Relaxed surfaces of Rb3Al11O18 (P21/m)

Miller indices refer to the conventional cell with roughly a = 9.7 Å, b = 5.6 Å, c = 14.2 Å, beta = 91.7°. A slab's termination, or an adsorbate's site, needn't be the most stable one. Unless it was free, the lattice is the bulk crystal's, which may come from another functional.

A (001) slab (22 Al, 36 O and 6 Rb atoms), relaxed in r2SCAN+rVV10:
64
Lattice="5.5882 0 0 0 9.6501 0 0 0 27.9922" pbc="T T F"
Rb 1.397 7.174 8.074
Rb 1.397 3.606 8.212
O 4.191 5.892 8.234
Rb 4.191 9.448 8.25
O 1.397 0.641 8.298
Al 4.191 5.668 9.916
Al 1.397 0.754 9.991
O 1.397 2.409 10.705
O 0.019 4.814 10.668
O 2.775 4.814 10.668
O 4.191 2.395 10.77
O 1.397 7.237 10.807
O 4.191 7.251 10.766
O 2.814 9.628 10.756
O 5.568 9.628 10.756
Al 4.191 0.793 11.624
Al 0.002 3.222 11.563
Al 2.792 3.222 11.563
Al 1.397 5.602 11.579
Al 2.809 8.034 11.631
Al 5.573 8.034 11.631
O 1.397 4.022 12.735
O 4.191 3.931 12.846
O 4.191 8.843 12.791
O 2.881 1.665 12.862
O 5.501 1.665 12.862
O 0.089 6.467 12.883
O 2.705 6.467 12.883
O 1.397 8.735 12.883
Al 1.397 0.805 13.397
Al 4.191 5.627 13.432
Al 4.191 2.429 13.983
Al 1.397 7.221 14.009
Al 1.397 4.023 14.56
Al 4.191 8.845 14.595
O 4.191 0.915 15.109
O 2.884 3.183 15.109
O 5.499 3.183 15.109
O 1.397 5.719 15.146
O 0.087 7.985 15.13
O 2.707 7.985 15.13
O 1.397 0.807 15.201
O 4.191 5.628 15.257
Al 0.015 1.616 16.361
Al 2.779 1.616 16.361
Al 4.191 4.048 16.414
Al 2.796 6.428 16.43
Al 5.586 6.428 16.43
Al 1.397 8.857 16.368
O 0.02 0.023 17.237
O 2.774 0.023 17.237
O 1.397 2.399 17.226
O 4.191 2.413 17.186
O 1.397 7.255 17.223
O 2.813 4.836 17.325
O 5.569 4.836 17.325
O 4.191 7.241 17.287
Al 4.191 8.896 18.002
Al 1.397 3.982 18.076
Rb 1.397 0.202 19.742
O 4.191 9.009 19.694
O 1.397 3.758 19.758
Rb 4.191 6.044 19.78
Rb 4.191 2.476 19.919

A (20-1) slab (66 Al, 108 O and 18 Rb atoms), relaxed in r2SCAN+rVV10:
192
Lattice="5.5882 0 0 0 29.1777 0 0 0 28.9769" pbc="T T F"
O 4.218 13.394 7.876
Rb 1.088 20.442 7.935
O 1.419 13.335 8.016
O 2.096 2.281 8.214
O 1.373 28.078 8.164
Rb 4.061 5.841 8.259
O 0.02 17.817 8.297
O 4.16 27.956 8.28
O 5.012 3.216 8.388
Al 0.027 12.191 8.433
Al 2.834 12.195 8.426
O 2.768 18.315 8.522
O 4.227 11.04 8.64
Al 4.196 14.975 8.59
Al 0 26.871 8.646
Al 1.394 0.646 8.702
Rb 4.071 22.818 8.729
Al 2.745 26.873 8.658
O 1.439 11.045 8.788
O 1.374 25.66 8.823
Al 1.511 17.217 8.945
O 4.171 25.648 8.965
Al 3.789 2.238 9.077
Al 1.007 3.49 9.122
O 2.65 15.543 9.171
O 1.582 5.063 9.347
Al 4.322 18.46 9.341
O 0.069 15.371 9.4
O 5.411 0.792 9.566
O 4.209 8.138 9.63
O 1.342 22.773 9.644
Al 1.416 14.16 9.679
O 2.835 0.651 9.753
O 4.616 20.061 9.936
Rb 1.404 7.757 9.972
Al 4.225 9.766 10.024
Al 4.194 28.687 10.017
O 0.12 12.815 10.207
O 2.78 12.891 10.166
Al 1.372 24.388 10.196
O 2.855 27.339 10.471
O 5.49 27.371 10.452
Al 1.427 11.302 10.602
O 1.41 17.216 10.734
O 4.193 17.244 10.72
O 1.216 2.589 10.786
Al 4.16 25.883 10.799
O 3.958 2.605 10.857
O 0.037 10.27 11.067
O 2.851 10.313 11.065
Al 4.233 13.073 11.187
Al 5.586 16.176 11.199
Rb 1.833 19.944 11.202
Al 2.816 16.203 11.262
O 2.779 24.793 11.259
O 5.566 24.828 11.272
Al 2.615 1.553 11.445
Al 5.412 1.645 11.411
Al 1.373 27.701 11.415
O 1.461 14.767 11.479
O 4.203 14.823 11.619
O 4.164 0.15 11.793
Rb 4.848 22.105 11.827
O 1.316 0.228 11.919
Rb 2.093 4.783 12.151
O 1.443 11.967 12.446
O 4.236 12.027 12.605
O 4.154 26.532 12.684
O 1.365 26.611 12.827
Al 0.073 10.581 12.866
Al 2.848 10.59 12.876
Al 1.441 13.709 12.96
O 0.02 16.483 12.991
O 2.849 16.506 13.026
Al 2.758 25.184 13.066
Al 5.547 25.229 13.094
O 2.644 1.99 13.214
O 5.491 2.003 13.209
Al 4.142 28.292 13.233
O 1.465 9.538 13.391
O 4.258 9.596 13.428
Rb 4.444 6.718 13.459
Al 4.231 15.419 13.517
Rb 4.278 18.894 13.576
O 1.353 24.194 13.632
O 4.157 24.152 13.591
Al 1.271 0.903 13.723
O 2.923 13.979 13.948
O 5.539 13.978 13.934
Al 1.421 16.971 13.983
Al 4.066 2.474 14.216
O 1.569 6.683 14.238
O 0.035 28.574 14.193
O 2.659 28.574 14.192
Al 4.239 12.666 14.352
O 1.439 18.596 14.454
O 4.177 21.356 14.498
Al 1.361 27.291 14.587
O 4.021 4.099 14.709
Al 1.524 8.309 14.726
O 5.556 11.382 14.742
O 2.932 11.388 14.751
Al 4.145 22.984 14.954
O 0.047 25.98 14.988
O 2.664 25.976 15.005
Al 4.313 9.881 15.217
O 1.435 15.801 15.341
O 4.226 15.763 15.303
Rb 1.437 21.049 15.42
Al 1.364 24.537 15.419
O 1.32 1.185 15.512
O 4.125 1.242 15.548
Rb 1.146 4.062 15.488
O 0.097 8.782 15.731
O 2.944 8.794 15.731
Al 1.447 11.668 15.706
Al 2.83 14.737 15.843
Al 0.038 14.766 15.867
O 2.744 23.475 15.948
O 5.573 23.45 15.911
Al 4.153 26.248 15.979
Al 2.735 0.201 16.059
Al 5.511 0.187 16.075
O 4.237 13.35 16.112
O 1.434 13.427 16.255
O 1.345 27.93 16.334
O 4.143 27.99 16.493
Rb 3.497 6.005 16.792
O 4.276 10.557 17.022
O 1.426 10.635 17.149
Rb 1.922 17.826 17.16
O 1.33 25.134 17.317
Al 0.179 9.142 17.529
Al 2.975 9.233 17.499
Al 4.224 12.262 17.525
O 4.179 25.19 17.461
O 0.052 15.159 17.678
O 2.837 15.152 17.66
Al 2.722 23.784 17.744
Al 5.54 23.752 17.672
Rb 4.541 19.988 17.767
Al 1.354 26.883 17.751
O 2.724 0.507 17.862
O 5.538 0.474 17.88
O 1.632 8.183 18.087
Al 1.444 14.082 18.137
O 4.375 8.198 18.157
O 1.331 22.712 18.222
O 4.136 22.743 18.209
Al 4.113 28.659 18.335
O 0.107 12.598 18.486
O 2.742 12.625 18.468
Al 4.231 15.585 18.735
O 2.829 27.147 18.731
O 5.492 27.063 18.776
Al 1.34 1.018 18.912
Al 1.401 11.279 18.924
Rb 4.159 3.028 18.958
O 1.8 19.898 19.021
O 2.758 10.137 19.188
O 1.341 2.647 19.302
O 4.203 17.2 19.293
Al 4.127 25.8 19.262
O 0.182 9.997 19.378
O 2.775 24.598 19.535
O 4.002 5.725 19.597
Al 1.485 21.499 19.605
Al 4.579 7.298 19.822
O 5.362 24.414 19.782
Al 1.798 8.552 19.867
O 1.433 14.321 19.971
Al 4.261 22.738 19.997
O 4.23 14.311 20.112
O 4.139 28.917 20.149
Al 4.198 10.143 20.24
Al 0.011 13.097 20.291
Al 2.856 13.097 20.28
Rb 1.316 17.133 20.276
O 1.342 28.924 20.296
O 5.518 21.64 20.419
Al 1.32 24.994 20.351
Al 2.732 27.771 20.508
Al 5.538 27.769 20.51
O 0.575 7.572 20.555
O 2.77 22.145 20.648
Rb 1.512 4.943 20.675
O 3.492 8.51 20.729
O 1.438 12.014 20.659
O 4.224 11.891 20.775
O 4.127 26.628 20.924
Rb 3.866 19.532 21.034
O 1.337 26.573 21.068

A (20-1) slab (110 Al, 180 O and 30 Rb atoms), relaxed in r2SCAN+rVV10:
320
Lattice="5.5882 0 0 0 29.1777 0 0 0 38.2842" pbc="T T F"
O 4.17 13.386 7.871
Rb 1.107 20.505 7.934
O 1.372 13.333 8.013
O 1.412 28.056 8.224
O 2.159 2.28 8.266
O 0.019 17.867 8.259
O 4.199 27.926 8.337
O 5.075 3.201 8.422
Rb 4.095 5.764 8.405
Al 2.787 12.206 8.442
Al 5.567 12.204 8.448
O 2.773 18.362 8.464
Al 4.142 14.981 8.563
Al 1.441 0.634 8.745
O 4.181 11.039 8.666
Al 0.038 26.844 8.715
Al 2.782 26.847 8.727
O 1.391 11.053 8.817
Rb 4.101 22.802 8.807
Al 1.515 17.278 8.893
O 1.411 25.635 8.901
O 4.207 25.625 9.045
Al 3.87 2.192 9.111
O 2.595 15.572 9.11
Al 1.063 3.489 9.179
Al 4.317 18.51 9.299
O 1.557 5.101 9.401
O 0.005 15.383 9.375
O 5.443 0.785 9.589
Rb 1.415 7.867 9.59
Al 1.368 14.201 9.659
O 1.375 22.75 9.739
O 2.881 0.632 9.791
O 4.206 8.16 9.782
O 4.611 20.104 9.91
Al 4.189 9.818 10.087
Al 4.235 28.665 10.069
O 0.074 12.845 10.211
O 2.738 12.93 10.165
Al 1.403 24.367 10.287
O 2.893 27.325 10.535
O 5.53 27.359 10.513
Al 1.376 11.356 10.633
O 1.38 17.26 10.677
O 4.156 17.286 10.665
O 1.265 2.587 10.82
O 4.011 2.594 10.883
Al 4.19 25.865 10.88
O 5.579 10.323 11.117
O 2.8 10.365 11.096
Al 4.189 13.137 11.194
Al 5.55 16.235 11.156
Al 2.779 16.266 11.236
Rb 1.798 19.988 11.203
O 2.809 24.777 11.348
Al 5.462 1.634 11.448
O 0.006 24.809 11.356
Al 2.665 1.548 11.473
O 1.424 14.824 11.454
Al 1.411 27.689 11.477
O 4.159 14.885 11.603
O 4.211 0.144 11.833
O 1.356 0.227 11.949
Rb 4.804 22.105 11.933
Rb 2.052 4.742 12.389
Rb 4.647 7.131 12.534
O 1.399 12.05 12.458
O 4.189 12.106 12.622
O 4.187 26.527 12.746
Al 0.012 10.693 12.917
Al 2.782 10.681 12.907
O 5.577 16.563 12.945
O 1.394 26.605 12.889
Al 1.402 13.799 12.959
O 2.811 16.591 12.989
O 2.698 1.982 13.233
O 5.546 2.009 13.231
Al 2.784 25.181 13.161
Al 5.578 25.225 13.18
Al 4.18 28.288 13.28
O 1.395 9.634 13.416
O 4.192 9.696 13.464
Al 4.196 15.51 13.488
Rb 4.221 18.95 13.688
O 1.377 24.192 13.734
O 4.187 24.15 13.689
Al 1.322 0.912 13.757
O 2.885 14.067 13.939
O 5.497 14.063 13.926
Al 1.383 17.066 13.95
Al 4.121 2.465 14.233
O 0.076 28.581 14.234
O 2.691 28.575 14.23
O 1.375 6.803 14.263
Al 4.191 12.769 14.377
O 1.387 18.689 14.424
O 4.04 4.074 14.746
O 4.207 21.382 14.678
Al 1.392 27.296 14.653
Al 1.413 8.425 14.772
O 2.879 11.489 14.77
O 5.508 11.491 14.769
O 0.073 26 15.046
O 2.695 25.989 15.049
Al 4.178 23.024 15.092
Al 4.198 10.02 15.256
O 1.394 15.891 15.29
O 4.195 15.862 15.261
O 1.363 1.201 15.539
Rb 1.401 21.101 15.524
Al 1.384 24.574 15.525
O 4.164 1.245 15.558
Rb 1.279 4.16 15.725
Al 1.4 11.775 15.745
O 2.813 8.964 15.77
O 5.587 8.964 15.766
Al 0.003 14.857 15.83
Al 2.791 14.861 15.824
Al 4.176 26.282 16.028
Al 2.778 0.195 16.08
Al 5.548 0.19 16.09
Rb 4.125 6.384 16.066
O 4.195 13.453 16.133
O 0.002 23.516 16.059
O 2.763 23.51 16.058
O 1.398 13.524 16.258
O 1.378 27.943 16.402
O 4.171 28.014 16.524
O 4.198 10.716 17.095
O 1.404 10.791 17.234
Rb 1.401 17.852 17.303
O 1.381 25.22 17.403
O 4.175 25.281 17.523
Al 0.011 9.36 17.55
Al 2.808 9.367 17.555
Al 4.196 12.442 17.624
O 0.02 15.285 17.604
O 2.778 15.285 17.6
Rb 4.196 20.118 17.716
Al 2.763 23.879 17.837
Al 5.587 23.881 17.837
O 2.776 0.542 17.857
O 5.552 0.545 17.862
Al 1.377 26.967 17.904
O 1.411 8.372 18.113
O 4.203 8.35 18.092
Al 1.4 14.2 18.122
Rb 4.158 3.034 18.239
O 1.38 22.799 18.338
O 4.175 22.86 18.377
Al 4.164 28.683 18.392
O 0.092 12.751 18.587
O 2.711 12.751 18.587
Al 4.192 15.79 18.605
Al 1.372 1.058 18.849
O 4.207 5.55 18.939
O 2.862 27.217 18.875
O 5.479 27.219 18.875
Al 1.403 11.447 19
O 4.186 17.417 19.121
O 1.377 19.976 19.163
O 1.375 2.665 19.345
Al 4.172 25.945 19.284
Al 4.21 7.156 19.435
O 0.099 10.173 19.409
O 2.716 10.176 19.409
Al 1.381 21.603 19.679
O 2.863 24.641 19.697
O 5.482 24.642 19.698
Al 1.416 8.709 19.892
O 1.401 14.532 19.907
O 4.195 14.594 19.946
Rb 1.425 5.182 20.042
Al 4.175 23.193 20.162
O 1.374 29.042 20.192
O 4.165 29.02 20.172
O 0.03 7.668 20.423
O 2.807 7.674 20.428
Al 4.202 10.426 20.38
Al 2.814 13.512 20.447
Al 5.577 13.513 20.446
Rb 1.404 17.274 20.569
O 2.796 22.107 20.681
O 5.554 22.108 20.684
Al 1.378 24.951 20.66
Al 2.769 28.025 20.731
Al 5.566 28.033 20.733
O 1.402 12.112 20.761
O 4.197 12.173 20.881
Rb 4.188 19.54 20.981
O 4.168 26.602 21.05
O 1.375 26.676 21.189
O 1.412 9.379 21.761
O 4.207 9.45 21.882
O 4.171 23.868 22.026
Rb 1.454 1.833 22.214
Al 0.038 8.023 22.194
Al 2.808 8.022 22.205
O 2.814 13.877 22.225
O 5.575 13.882 22.225
O 1.381 23.939 22.152
Al 1.403 11.11 22.256
Al 2.778 22.535 22.453
Al 5.565 22.533 22.461
Al 4.167 25.618 22.54
O 2.759 28.428 22.516
O 5.572 28.43 22.516
Rb 4.303 4.056 22.561
O 1.424 6.97 22.727
O 4.223 7.014 22.746
Al 4.196 12.818 22.758
Rb 4.206 16.291 22.761
O 1.381 21.53 23.024
O 4.168 21.502 22.995
Al 1.369 27.373 23.028
O 2.886 11.396 23.236
O 5.509 11.401 23.236
Al 1.4 14.369 23.191
O 1.544 4.14 23.542
O 0.06 25.899 23.513
O 2.688 25.906 23.516
Al 4.161 28.968 23.513
Al 4.203 10.097 23.631
O 1.425 16.011 23.604
O 4.165 18.704 23.858
Al 1.378 24.624 23.908
O 4.198 1.412 24.023
O 5.514 8.812 24.049
Al 1.465 5.751 24.052
O 2.899 8.818 24.056
Al 4.159 20.326 24.334
O 0.07 23.325 24.346
O 2.682 23.33 24.358
Al 4.265 7.304 24.528
O 4.188 13.201 24.549
O 1.405 13.243 24.595
Rb 1.413 18.443 24.593
Al 1.383 21.883 24.796
O 1.365 27.697 24.82
O 4.174 27.758 24.868
Al 1.409 9.105 25.005
O 0.041 6.207 25.054
O 2.889 6.234 25.053
Al 0.004 12.208 25.123
Al 2.798 12.173 25.104
O 2.764 20.83 25.341
O 5.586 20.8 25.295
Al 4.174 23.593 25.326
O 4.198 10.788 25.395
Al 2.779 26.722 25.373
Al 5.549 26.69 25.371
O 1.4 10.867 25.538
Rb 0.937 1.093 25.737
O 1.368 25.286 25.662
O 4.164 25.343 25.826
Rb 3.531 3.476 25.898
O 4.235 7.989 26.336
Rb 2.002 15.294 26.351
O 1.378 8.073 26.451
O 1.344 22.507 26.68
Al 0.126 6.583 26.837
Al 2.923 6.669 26.812
Al 4.183 9.705 26.807
O 4.198 22.568 26.832
O 0.018 12.601 26.938
O 2.803 12.602 26.925
Al 5.555 21.126 27.046
Rb 4.587 17.405 27.09
Al 2.737 21.159 27.131
Al 1.372 24.255 27.091
O 5.562 27.026 27.179
O 2.753 27.071 27.175
O 1.577 5.623 27.402
Al 1.409 11.53 27.404
O 4.323 5.631 27.466
O 1.344 20.107 27.621
O 4.156 20.134 27.611
O 2.701 10.068 27.75
Al 4.138 26.037 27.651
O 0.064 10.037 27.771
Al 4.203 13.028 27.996
O 2.845 24.549 28.073
O 5.511 24.461 28.122
Al 1.358 8.73 28.216
Al 1.353 27.576 28.195
O 1.815 17.29 28.378
O 1.321 0.058 28.495
O 2.709 7.584 28.492
O 4.185 14.646 28.543
Al 4.139 23.192 28.627
Rb 4.126 0.353 28.672
O 0.148 7.432 28.697
O 4.017 3.119 28.886
O 2.773 22.014 28.908
Al 1.515 18.883 28.987
Al 4.519 4.729 29.108
Al 1.715 6.025 29.175
O 1.393 11.77 29.239
O 5.366 21.82 29.183
O 4.19 11.761 29.383
Al 4.301 20.113 29.394
Al 4.148 7.583 29.54
Rb 1.314 14.592 29.479
O 4.16 26.342 29.467
Al 2.815 10.55 29.557
Al 5.559 10.55 29.569
O 1.36 26.356 29.617
Al 1.325 22.417 29.724
O 5.558 19.026 29.82
Al 2.748 25.192 29.836
Al 5.555 25.19 29.843
Rb 1.468 2.448 29.879
O 0.508 5.015 29.862
O 1.396 9.469 29.948
O 3.425 5.939 30.021
O 2.804 19.528 30.028
O 4.182 9.34 30.06
O 4.141 24.062 30.272
Rb 3.896 16.888 30.356
O 1.352 24.012 30.416
